Relaxed structures from a DFT study of antisite disorder in Al3Zr (I4/mmm); D023 structure, long-range order parameter 0.74, where 1 is ordered and 0 random

They can include metastable forms, forms that only their symmetry keeps from distorting, and reference structures, such as a clean host or a free molecule. Many lattices were held, and may come from another functional. Learned potentials proposed many of the starting structures, and made any amorphous part.

A periodic cell (156 Al and 52 Zr atoms), relaxed in PBEsol with the lattice free:
208
Lattice="-8.1151 -12.0491 0.0281 12.192 -8.0457 -0.0191 -0.0376 -0.0151 17.0695" pbc="T T T"
Al 1.954 -15.996 0.018
Al 6.085 -16.005 0.038
Al -4.068 -14.098 0.025
Al -0.097 -14.083 0.037
Zr 4.008 -13.799 0.033
Al 6.037 -8.028 0.012
Al -4.052 -6.039 0.027
Al 8.069 -5.96 0.004
Al 6.073 -4.04 0.009
Al -2.16 -12.097 0.061
Al 1.862 -12.023 0.07
Al 4.096 -10.216 0.051
Al -4.126 -10.019 0.06
Al -2.113 -8.025 0.05
Zr 4.068 -20.063 1.987
Zr 4.01 -16.092 2.043
Zr 8.218 -12.058 1.988
Zr -0.048 -8.073 2.031
Zr 8.192 -8.103 1.983
Zr 0.016 -4.044 1.978
Al 1.998 -18.076 2.102
Al 6.07 -14.006 2.061
Al 1.974 -13.94 2.11
Zr -4.139 -12.007 2.149
Zr -0.1 -11.935 2.118
Al 6.121 -10.077 2.118
Al 10.205 -10.054 2.057
Zr 3.995 -8.099 2.078
Al -2.038 -6.067 2.133
Al 1.979 -6.097 2.099
Al 1.98 -1.987 2.1
Al 1.987 -10.068 2.157
Al -6.106 -9.99 2.165
Al -2.162 -9.961 2.195
Zr 3.876 -4.053 2.19
Al 0.148 -16.059 2.274
Zr -2.001 -14.192 2.298
Al 4.065 -12.006 2.255
Al -4.152 -7.96 2.255
Zr 6.159 -5.919 2.25
Al 6.123 -12.082 4.217
Al 6.093 -8.102 4.202
Al 10.234 -8.01 4.231
Al -0.076 -2.002 4.246
Al 4.051 -18.079 4.254
Al 2.095 -16.062 4.316
Al 6.044 -16.059 4.256
Al 4.061 -14.101 4.263
Al -4.187 -13.978 4.311
Al 0.081 -13.997 4.31
Al 8.156 -14.006 4.26
Al -6.169 -12.018 4.306
Al -2.069 -12.012 4.304
Al 2.011 -12.043 4.272
Zr 8.235 -10.086 4.261
Al -4.127 -10.041 4.328
Al 0.001 -10.035 4.316
Al 4.052 -10.018 4.265
Al 1.977 -8.069 4.273
Al -2.033 -8.008 4.299
Al 3.975 -6.164 4.255
Al -0.036 -6.069 4.268
Al 8.234 -6.128 4.277
Al -1.953 -4.094 4.266
Al 1.867 -4.047 4.277
Al -1.995 -16.089 4.366
Zr 3.968 -4.051 6.229
Al 4.098 -12.079 6.349
Al 4.038 -20.056 6.406
Al 0.044 -16.06 6.409
Al 4.066 -16.046 6.428
Zr -1.98 -14.06 6.441
Zr 6.114 -14.104 6.422
Al 8.147 -12.094 6.426
Al -4.059 -12.025 6.443
Al -0.027 -12.017 6.445
Al -2.044 -10.072 6.369
Zr 6.123 -10.059 6.396
Al -4.038 -8.064 6.406
Al -0.054 -8.126 6.439
Al 8.172 -8.067 6.41
Al 4.079 -8.041 6.431
Zr 6.188 -6.059 6.411
Al 0.011 -4.051 6.422
Zr 2.045 -18.051 6.54
Zr 2.024 -14.044 6.499
Zr 2.052 -10.081 6.483
Zr -6.135 -10.02 6.526
Zr 1.925 -6.137 6.531
Zr -2 -6.041 6.515
Zr 1.912 -1.927 6.531
Zr 10.198 -10.093 6.556
Al 4.057 -18.055 8.534
Al 2.055 -16.031 8.53
Al 6.098 -16.015 8.535
Al -4.06 -14.078 8.493
Al -0.028 -14.04 8.533
Al 4.129 -14.001 8.536
Al -2.062 -11.986 8.496
Al 1.995 -12.045 8.542
Al -4.026 -10.029 8.52
Al -2.04 -8.141 8.5
Al 6.132 -8.032 8.505
Al 10.118 -8.026 8.51
Al 4.067 -6.02 8.497
Al 8.116 -5.989 8.51
Al 2.052 -4.015 8.505
Al 6.031 -4.011 8.461
Al 8.09 -14.103 8.576
Al 6.184 -12.165 8.592
Al -6.094 -12.007 8.566
Al -0.018 -10.06 8.572
Zr 4.132 -10.137 8.563
Al 8.075 -10.113 8.578
Al 2.044 -8.111 8.592
Al -0.004 -6.061 8.56
Al -2.098 -4.06 8.601
Al -0.029 -2.021 8.565
Zr 2.018 -18.052 10.525
Zr 2.015 -14.048 10.537
Zr 10.164 -9.995 10.519
Zr 6.117 -5.988 10.546
Al 4.033 -16.037 10.629
Zr -2.07 -14.04 10.574
Al -1.978 -10.129 10.558
Zr -6.185 -10.02 10.579
Al -3.986 -8.138 10.609
Al 8.147 -7.995 10.646
Zr -1.978 -6.069 10.566
Zr 2.081 -6.027 10.571
Al 4.056 -3.996 10.639
Zr 2.024 -1.964 10.556
Al 4.03 -20.071 10.684
Al -0.002 -16.038 10.666
Al 4.231 -12.16 10.702
Al -4.09 -11.983 10.683
Al 0.004 -12.045 10.669
Zr 2.14 -10.127 10.698
Zr 6.099 -9.958 10.679
Al 0.021 -8.135 10.684
Al 4.104 -8.015 10.659
Al 0.005 -4.005 10.694
Al 6.122 -14.297 10.81
Zr 8.013 -12.195 10.858
Al 4.003 -14.192 12.747
Al 3.989 -18.047 12.818
Al -1.956 -16.063 12.779
Al 1.968 -16.054 12.792
Al -4.098 -14.048 12.8
Al -0.067 -14.041 12.795
Al 1.99 -12.208 12.75
Al 6.086 -12.111 12.839
Al -6.23 -12.04 12.831
Al -2.045 -11.973 12.761
Al 0.175 -10.112 12.819
Al 4.198 -10.039 12.76
Al 8.164 -9.984 12.777
Zr -2.06 -8.348 12.792
Al 2.104 -8.069 12.845
Al 6.186 -7.969 12.785
Al 10.143 -8.008 12.765
Al -3.942 -6.161 12.839
Zr 0.049 -6.115 12.83
Al 4.08 -5.996 12.796
Al 8.138 -6.014 12.776
Al -1.986 -4.013 12.773
Al 1.968 -3.955 12.81
Al -0.054 -1.984 12.788
Al 6.002 -16.147 12.874
Al -4.27 -10.115 12.86
Al 4.233 -12.271 14.73
Zr 2.328 -10.293 14.828
Al -2.142 -14.11 14.943
Al -4.12 -12.159 14.875
Zr 8.134 -12.051 14.907
Al 10.118 -10.035 14.88
Al 4.098 -7.973 14.875
Al -2.031 -6.108 14.874
Al 6.061 -6.008 14.927
Al 4.106 -4.03 14.851
Al 2.011 -2.02 14.943
Al 1.96 -18.059 14.973
Zr 3.963 -16.058 15.029
Zr -0.002 -16.037 14.975
Al 6.078 -14.07 15.048
Al 1.953 -13.908 15.015
Zr -0.231 -12.057 15.019
Al -6.123 -10.087 15.017
Al 5.987 -10.055 14.978
Zr 8.094 -8.055 15.012
Zr -4.166 -8.007 15.036
Al 2.044 -6.019 15
Zr 3.993 -20.065 15.081
Al -2.244 -10.1 15.112
Zr 0.011 -8.158 15.066
Zr -0.085 -3.994 15.057
Al 8.068 -10.086 17.001
Al 2.103 -8.177 16.985
Al 10.103 -8.035 17.035
Al -0.023 -6.089 17.044
Al -2.066 -4.055 17.038
Al 2.064 -4.039 16.994
Al -0.026 -2.021 17.039
Al 4.01 -18.047 17.074
Al -6.063 -12.059 17.051
Al 6.128 -12.057 17.051
Al -0.044 -10.084 17.051
Al 4.023 -6.06 17.051

A periodic cell (156 Al and 52 Zr atoms), relaxed in PBEsol with the lattice free:
208
Lattice="10.0433 2.0166 8.5655 1.9997 14.1756 -8.5686 -10.0585 10.1353 8.5713" pbc="T T T"
Zr 1.971 14.15 -6.429
Al -0.02 16.202 -6.345
Al 1.958 12.159 -4.296
Al -0.022 14.246 -4.253
Al 3.991 14.232 -4.255
Al 2.016 16.243 -4.251
Al -2.02 16.209 -4.232
Al 3.943 12.129 -2.263
Al 1.956 6.062 -2.186
Al 1.981 10.138 -2.16
Zr -0.049 8.089 -2.097
Zr 0.003 12.262 -2.124
Al 5.945 14.109 -2.116
Al -2.09 14.155 -2.123
Al 2.028 14.212 -2.088
Zr 8.04 16.085 -2.059
Al -1.987 18.234 -2.082
Al 1.981 18.231 -2.136
Zr -0.024 16.191 -2.001
Zr 4 16.22 -1.981
Zr -3.971 20.272 -2.011
Al -0.115 6.055 -0.095
Al 3.996 6.075 -0.059
Al -2.056 8.078 -0.069
Al 3.937 10.207 -0.081
Al 5.93 12.16 -0.083
Al -0.096 2.016 -0.003
Al 1.954 4.015 -0.04
Al 1.958 8.072 -0.036
Zr -0.036 10.218 -0.045
Al -2.064 12.24 -0.028
Al 2.02 12.234 -0.031
Al -4.03 14.098 -0.038
Al 3.982 14.144 -0.028
Al 8.022 14.127 -0.02
Al 10.056 16.102 0.003
Al 6.027 16.186 0.01
Al -0.017 14.236 0.085
Al -1.975 16.203 0.102
Al 1.942 16.224 0.073
Al -0.021 18.203 0.11
Al 4.044 18.242 0.05
Al -4.045 18.251 0.111
Al -1.972 20.235 0.117
Al 1.939 20.241 0.069
Al -5.978 20.296 0.077
Al -3.976 22.22 0.087
Zr 4.059 4.062 1.949
Al 6.194 5.973 1.907
Zr 4.032 8.155 1.935
Zr -0.018 4.103 2.041
Zr -0.055 8.101 2.012
Zr -4.029 8.157 2.029
Al 5.971 10.226 1.976
Zr 8.009 12.167 2.036
Zr 3.964 20.262 2.05
Al -2.033 6.116 2.112
Al 2.056 6.114 2.131
Zr 7.919 8.212 2.09
Al -2.018 10.159 2.149
Al 1.967 10.153 2.137
Zr -4.009 12.196 2.138
Zr 3.968 12.201 2.075
Al -6.047 14.133 2.145
Al 10.023 14.153 2.099
Al 1.953 14.252 2.138
Zr -4.091 16.112 2.056
Zr 8.006 16.131 2.08
Zr 4.037 16.191 2.079
Al -2.035 18.191 2.106
Zr -8.067 20.291 2.136
Al -1.959 22.256 2.113
Al 1.997 2.039 2.166
Zr -0.026 12.199 2.158
Al -1.994 14.241 2.169
Al 5.994 14.153 2.165
Al -6.049 18.209 2.172
Al 1.986 18.203 2.159
Al 6.046 18.255 2.163
Al -4.104 20.188 2.235
Al 0.12 20.218 2.222
Al -5.988 22.282 2.201
Al 0.033 16.267 2.264
Al 5.918 8.555 4.138
Zr -2.006 20.219 4.124
Al 5.992 3.822 4.228
Al 7.781 5.962 4.228
Zr 4.415 6.201 4.214
Al 10.002 8.108 4.247
Al 5.974 12.113 4.237
Al 3.999 1.952 4.332
Al -2.006 4.06 4.335
Zr 2.098 4.162 4.282
Al -3.937 6.142 4.291
Al -0.056 6.122 4.264
Al 2.038 8.047 4.262
Al -5.945 8.078 4.308
Al -2.023 8.135 4.286
Al -4.021 10.131 4.326
Al -0.008 10.106 4.321
Al 3.88 10.203 4.302
Al 8.027 10.258 4.284
Al -6.029 12.137 4.329
Al -2.02 12.08 4.335
Al 1.955 12.102 4.31
Al 10.011 12.15 4.275
Al -4.076 14.171 4.331
Al -0.014 14.174 4.315
Al 3.99 14.168 4.285
Al 8.032 14.182 4.27
Al -6.078 16.207 4.286
Al -2.074 16.25 4.257
Al 2.077 16.262 4.301
Al 6.014 16.28 4.305
Al -8.104 18.208 4.3
Al -4.095 18.161 4.282
Al 0.049 18.195 4.297
Al 4.024 18.22 4.316
Al -6.099 20.184 4.323
Al 2.095 20.243 4.317
Zr 6.012 20.33 4.31
Al -4.035 22.325 4.281
Al -0.002 22.332 4.252
Al 3.978 22.311 4.295
Al -2.011 24.311 4.259
Zr 7.746 8.036 6.191
Al 5.932 14.055 6.307
Al 1.959 14.227 6.34
Al 8.04 3.963 6.393
Al 4.056 4.096 6.423
Zr 10.037 6.01 6.385
Al -0.016 8.124 6.407
Al -8.051 12.118 6.428
Al -4.008 12.192 6.432
Al 0.017 12.153 6.449
Al 8 12.245 6.431
Al -1.986 14.174 6.366
Al -4.023 16.169 6.382
Al -0.054 16.157 6.378
Zr -2.031 18.26 6.445
Al -4.084 20.272 6.351
Al 0.022 20.254 6.37
Al 6.07 5.803 6.482
Al -3.98 8.086 6.467
Al 4.154 8.08 6.465
Zr -5.971 10.104 6.515
Zr 2 10.075 6.538
Al 3.868 12.23 6.484
Zr -6.118 14.199 6.513
Al 4.056 16.124 6.47
Zr 1.995 18.139 6.525
Zr -6.075 18.197 6.529
Al 4.025 20.248 6.482
Zr -2.02 22.28 6.501
Zr 2.002 22.33 6.452
Al -0.015 24.265 6.473
Zr -1.985 6.107 6.559
Zr 1.961 6.134 6.571
Zr -2.029 10.086 6.574
Zr 5.909 10.32 6.551
Zr 6.045 18.231 6.583
Al 4.054 6.082 8.547
Al 8.004 6.164 8.521
Al 5.996 8.112 8.534
Al -6.015 12.174 8.545
Al -1.986 12.216 8.462
Al -0.027 14.149 8.529
Al -3.964 14.186 8.456
Al 3.996 14.175 8.535
Al -1.986 16.184 8.462
Al -4.021 18.261 8.491
Al -1.999 20.271 8.539
Zr 6.098 4.033 8.561
Al 2.02 8.147 8.624
Zr -8.044 10.112 8.613
Al -4.012 10.116 8.587
Al 0.064 10.126 8.604
Al 3.937 10.16 8.624
Al 1.997 12.167 8.556
Al 6.042 12.282 8.581
Al 1.927 16.09 8.564
Al -0.051 18.157 8.602
Al 3.989 18.158 8.569
Zr 2.014 20.279 8.566
Al -0.01 22.313 8.567
Al 1.973 24.269 8.591
Al -2.004 8.076 8.658
Zr -1.987 10.227 10.572
Al -4.025 12.169 10.632
Zr 1.98 18.178 10.634
Zr 6.038 6.106 10.669
Al 3.998 8.131 10.668
Al -0.009 8.166 10.707
Zr -5.992 10.158 10.667
Al 0.156 12.059 10.704
Al 4.031 12.159 10.703
Al -1.963 13.801 10.737
Zr 2.076 14.117 10.666
Al -0.024 20.265 10.689
Al 2.116 10.116 10.822
Zr -0.226 15.993 10.801
Al 0.005 10.097 12.843
Al 2.002 16.155 12.819
Al -2.006 12.037 12.903
Al 2.079 12.137 12.862
Al 0.041 14.035 12.874
Al 2.048 10.125 15.026
Zr -0.005 12.089 15.011

A periodic cell (156 Al and 52 Zr atoms), relaxed in PBEsol with the lattice free:
208
Lattice="-12.1203 4.0058 -0.0076 -4.0663 -16.1018 0.0071 0.0077 -0.0096 17.1114" pbc="T T T"
Al -14.148 -4.072 0.016
Al -10.14 -4.056 0.016
Al -10.156 -12.039 0.052
Al -8.141 -10.072 0.054
Al -12.129 -10.025 0.06
Al -10.171 -8.071 0.108
Al -12.132 -6.047 0.06
Zr -7.98 -4.02 1.913
Zr -3.947 -0.072 1.898
Zr -8.103 -0.03 1.947
Zr -12.282 -12.182 1.979
Zr -8.049 -12.095 2.011
Zr -4.07 -12.142 2.041
Zr -7.945 -8.017 1.984
Al -14.199 -6.002 2.04
Zr -4.02 -4.004 2.021
Zr -12.103 -0.084 2.047
Zr -12.116 3.952 1.959
Al -6.063 -14.12 2.068
Al -14.143 -10.073 2.109
Al -6.002 -10.09 2.123
Al -2.109 -6.054 2.112
Al -10.112 -5.99 2.105
Al -5.972 -6.036 2.083
Al -10.073 -2.082 2.091
Al -1.968 -2.084 2.114
Al -6.026 -2.008 2.067
Al -10.145 1.938 2.105
Al -6.043 1.993 2.098
Al -4.094 -8.044 2.191
Al -12.198 -3.817 2.159
Zr -10.24 -9.992 2.327
Al -12.236 -7.986 2.256
Zr -12.223 -5.821 4.101
Al -4.122 -14.132 4.244
Al -10.186 -12.195 4.237
Al -8.022 -10.081 4.227
Al -10.034 -7.859 4.206
Al -7.98 -5.985 4.169
Al -9.974 -3.954 4.178
Al -6.023 -3.955 4.204
Al -8.086 -1.982 4.205
Zr -8.062 -14.172 4.274
Al -14.248 -12.187 4.259
Al -6.086 -12.102 4.279
Al -12.299 -10.223 4.304
Al -4.113 -10.142 4.253
Al -14.26 -8.069 4.267
Al -6.049 -8.043 4.25
Al -2.188 -7.933 4.27
Al -4.049 -5.911 4.266
Al -2.009 -4.027 4.283
Al -12.123 -1.993 4.347
Al -3.962 -2.022 4.284
Al -1.949 -0.092 4.266
Al -10.083 -0.041 4.292
Zr -6.041 0.026 4.252
Al -12.122 1.927 4.282
Al -8.183 1.985 4.275
Al -8.021 -3.948 6.235
Zr -10.092 -10.124 6.344
Zr -12.152 -7.987 6.285
Al -8.116 -8.043 6.253
Al -4.135 -7.989 6.329
Zr -10.005 -5.886 6.347
Al -12.219 -12.088 6.43
Al -8.098 -12.104 6.412
Al -4.094 -12.092 6.407
Zr -6.082 -6.019 6.39
Zr -6.015 -2.011 6.44
Al -4.036 0.003 6.449
Al -0.009 -0.048 6.424
Zr -14.264 -10.154 6.451
Zr -6.094 -10.069 6.493
Zr -14.337 -5.954 6.456
Zr -2.053 -6.046 6.54
Al -12.175 -4.053 6.483
Al -4.033 -4.061 6.514
Zr -10.121 -2.049 6.512
Al -8.073 -0.065 6.497
Al -12.135 -0.047 6.505
Zr -6.068 -14.121 6.561
Zr -10.201 -14.046 6.559
Zr -1.988 -2.047 6.59
Zr -10.135 1.953 6.56
Al -6.112 -12.079 8.54
Al -10.192 -12.042 8.522
Al -8.166 -10.122 8.525
Al -4.139 -9.952 8.546
Al -12.133 -9.945 8.495
Al -14.195 -8.099 8.492
Al -12.215 -6.084 8.49
Al -8.14 -14.104 8.558
Al -4.038 -14.088 8.588
Al -14.157 -11.998 8.6
Al -6.463 -8.002 8.561
Zr -9.894 -7.767 8.605
Al -7.929 -5.686 8.629
Al -14.056 -4.079 8.636
Al -2.114 -4.081 8.622
Al -5.853 -4.037 8.578
Al -12.126 -2.081 8.627
Al -4.118 -1.96 8.599
Al -10.058 -0.078 8.578
Al -6.099 -0.057 8.616
Al -2.03 0.006 8.574
Al -12.124 1.976 8.581
Al -8.101 1.996 8.561
Zr -4.255 -6.268 8.734
Al -10.217 -4.173 8.663
Zr -7.949 -2.29 8.718
Zr -6.132 -14.068 10.581
Zr -10.133 -14.019 10.569
Zr -10.143 -10.1 10.614
Zr -6.113 -10.124 10.59
Al -12.038 -7.862 10.593
Zr -14.341 -6.189 10.62
Zr -2.061 -1.962 10.581
Zr -10.094 2.015 10.554
Al -4.105 -12.172 10.679
Al -8.128 -12.075 10.691
Al -16.108 -11.979 10.664
Al -12.205 -12.035 10.654
Al -13.971 -9.86 10.749
Zr -2.005 -6.078 10.694
Al -4.075 -4.091 10.701
Zr -10.14 -1.983 10.692
Al -12.148 0.016 10.705
Al -8.027 -0.038 10.652
Al -4.109 0.019 10.671
Al -8.098 -8.095 10.808
Al -4.119 -8.088 10.935
Al -6.066 -6.085 10.923
Zr -12.072 -4.326 10.917
Al -8.021 -4.039 10.948
Al -6.047 -2.062 10.854
Al -9.895 -6.131 10.981
Al -12.119 2.097 12.739
Al -8.113 -14.091 12.824
Al -4.097 -14.126 12.805
Al -14.125 -12.117 12.811
Al -10.128 -12.101 12.828
Al -6.162 -12.104 12.831
Al -4.111 -10.136 12.849
Al -2.086 -3.929 12.808
Al -4.014 -1.93 12.83
Al -2.055 0.035 12.814
Al -10.018 0.062 12.836
Al -6.065 0.056 12.793
Al -8.057 2.032 12.789
Al -12.102 -10.102 12.852
Al -8.124 -10.113 12.855
Al -10.103 -8.204 12.924
Al -6.124 -8.169 12.883
Al -2.056 -8.17 12.875
Al -14.195 -8.125 12.874
Al -12.166 -6.271 12.914
Al -8.022 -6.136 12.935
Al -3.954 -6.078 12.93
Al -10.025 -4.024 12.922
Al -5.97 -4.045 12.894
Al -8.128 -1.975 12.9
Zr -12.156 -1.936 12.957
Al -12.178 0.141 14.847
Al -10.121 -14.08 14.946
Al -6.069 -14.078 14.937
Al -4.086 -12.122 14.874
Al -3.913 -4.018 14.92
Al -5.974 -2.078 14.927
Al -2.045 -2.004 14.937
Al -10.06 1.948 14.925
Zr -16.151 -12.106 15.037
Al -14.17 -10.067 14.95
Al -10.124 -10.087 15.04
Al -6.056 -10.14 14.994
Zr -12.127 -8.101 15.042
Zr -4.051 -8.133 15.025
Al -14.196 -6.147 15.017
Al -10.073 -6.135 15.016
Al -5.957 -6.061 14.968
Zr -12.071 -4.182 14.98
Zr -8.039 -4.104 15.045
Al -10.125 -1.984 15.004
Zr -4.059 0.021 15.042
Zr -12.141 -12.105 15.062
Zr -8.132 -12.082 15.105
Zr -8.062 -8.096 15.106
Al -1.973 -6.071 15.086
Zr -7.988 -0.021 15.07
Al -4.049 -14.044 17.025
Al -5.915 -4.07 16.989
Al -1.984 -4.088 17.037
Al -8.038 -2.058 17.035
Al -3.978 -2.102 17.011
Al -10.129 -0.075 17.032
Al -1.981 -0.031 17.027
Al -12.112 1.872 17.022
Al -8.092 -14.093 17.077
Al -14.179 -12.111 17.052
Al -6.007 -12.103 17.057
Al -4.009 -10.118 17.102
Al -14.15 -8.089 17.098
Al -5.94 -8.102 17.104
Al -8.036 -6.074 17.089
Al -3.968 -6.084 17.073
Al -12.123 -2.103 17.055
Al -6.024 -0.031 17.065
Al -8.074 1.974 17.055
